Relaxed surfaces of BTa3Sn (Cmcm)

Miller indices refer to the conventional cell with roughly a = 3.4 Å, b = 29.1 Å, c = 3.2 Å. A slab's termination, or an adsorbate's site, needn't be the most stable one. Unless it was free, the lattice is the bulk crystal's, which may come from another functional.

A (010) slab (2 B, 2 Sn and 6 Ta atoms), relaxed in r2SCAN:
10
Lattice="3.2713 0 0 0 3.4173 0 0 0 27.2587" pbc="T T F"
Sn 0.818 0 7.417
Ta 2.453 1.709 9.122
Ta 0.818 0 10.625
Ta 2.453 1.709 12.375
B 0.818 0 13.099
B 2.453 0 14.159
Ta 0.818 1.709 14.883
Ta 2.453 0 16.633
Ta 0.818 1.709 18.136
Sn 2.453 0 19.842
